Relaxed surfaces of ZrSnO3 (R-3)

Miller indices refer to the conventional cell with roughly a = 5.5 Å, c = 21.8 Å. A slab's termination, or an adsorbate's site, needn't be the most stable one. Unless it was free, the lattice is the bulk crystal's, which may come from another functional.

A (0001) slab (12 O, 4 Sn and 4 Zr atoms), relaxed in r2SCAN+rVV10:
20
Lattice="5.4247 0 0 -2.7123 4.6979 0 0 0 26.1417" pbc="T T F"
Sn 0 0 7.5
O -0.924 1.607 8.59
O 1.783 3.094 8.59
O -0.859 4.695 8.59
Zr 2.712 1.566 9.682
Zr 0 3.132 9.698
O 3.57 0.004 10.791
O 0.931 1.604 10.791
O 3.636 3.089 10.791
Sn 0 0 11.881
Sn 0 3.132 14.261
O 1.788 0.043 15.351
O 4.494 1.528 15.351
O 1.855 3.128 15.351
Zr 0 0 16.444
Zr 2.712 1.566 16.459
O 3.642 0.038 17.552
O 0.924 1.525 17.552
O 3.571 3.135 17.552
Sn 0 3.132 18.642
